Relaxed surfaces of ThSi2 (P6/mmm)

Miller indices refer to the conventional cell with roughly a = 4.1 Å, c = 4.1 Å. A slab's termination, or an adsorbate's site, needn't be the most stable one. Unless it was free, the lattice is the bulk crystal's, which may come from another functional.

A (10-10) slab (6 Si and 3 Th atoms), relaxed in RPBE:
9
Lattice="4.1521 0 0 0 4.1797 0 0 0 25.2089" pbc="T T F"
Si 0 2.09 7.956
Th 2.076 0 9.058
Si 0 2.09 10.256
Si 2.076 2.09 11.408
Th 0 0 12.604
Si 2.076 2.09 13.801
Si 0 2.09 14.953
Th 2.076 0 16.151
Si 0 2.09 17.253

A (10-10) slab with H added as an adsorbate (1 H, 24 Si and 12 Th atoms), relaxed in RPBE with the first 20 atoms held:
37
Lattice="0 8.3595 0 -8.3043 -4.1797 0 0 0 25.2089" pbc="T T F"
Si -4.152 -2.09 6.706
Si -4.152 2.09 6.706
Si 0 2.09 6.706
Si 0 6.27 6.706
Th -6.228 0 7.808
Th -2.076 0 7.808
Th -6.228 4.18 7.808
Th -2.076 4.18 7.808
Si -4.152 -2.09 9.006
Si -4.152 2.09 9.006
Si 0 2.09 9.006
Si 0 6.27 9.006
Si -6.228 -2.09 10.158
Si -6.228 2.09 10.158
Si -2.076 2.09 10.158
Si -2.076 6.27 10.158
Th -4.152 0 11.354
Th 0 0 11.354
Th -4.152 4.18 11.354
Th 0 4.18 11.354
Si -6.229 2.093 12.547
Si -2.075 6.273 12.547
Si -6.217 -2.09 12.554
Si -2.087 2.09 12.554
Si -4.143 -2.084 13.68
Si -4.161 2.096 13.68
Si 0 2.092 13.667
Si 0 6.27 13.673
Th -6.191 0.008 14.883
Th -2.081 -0.008 14.885
Th -6.223 4.172 14.885
Th -2.114 4.188 14.883
Si -4.149 -2.087 15.986
Si -4.156 2.093 15.986
Si 0 2.23 16.008
Si 0 6.221 15.979
H 0 0.614 16.219

A (10-10) slab with H added as an adsorbate (1 H, 24 Si and 12 Th atoms), relaxed in RPBE with the first 20 atoms held:
37
Lattice="0 8.3595 0 -8.3043 -4.1797 0 0 0 25.2089" pbc="T T F"
Si -4.152 -2.09 6.706
Si -4.152 2.09 6.706
Si 0 2.09 6.706
Si 0 6.27 6.706
Th -6.228 0 7.808
Th -2.076 0 7.808
Th -6.228 4.18 7.808
Th -2.076 4.18 7.808
Si -4.152 -2.09 9.006
Si -4.152 2.09 9.006
Si 0 2.09 9.006
Si 0 6.27 9.006
Si -6.228 -2.09 10.158
Si -6.228 2.09 10.158
Si -2.076 2.09 10.158
Si -2.076 6.27 10.158
Th -4.152 0 11.354
Th 0 0 11.354
Th -4.152 4.18 11.354
Th 0 4.18 11.354
Si -6.225 -2.089 12.55
Si -6.225 2.089 12.55
Si -2.079 2.091 12.55
Si -2.079 6.269 12.55
Si -4.152 -2.09 13.679
Si -4.152 2.09 13.679
Si 0 2.097 13.675
Si 0 6.263 13.675
Th -6.204 0 14.894
Th -2.101 0 14.872
Th -6.204 4.18 14.872
Th -2.1 4.18 14.894
Si -4.152 2.091 15.984
Si 0 2.08 15.996
Si -4.152 6.268 15.984
Si 0 6.279 15.996
H 0 0 16.083
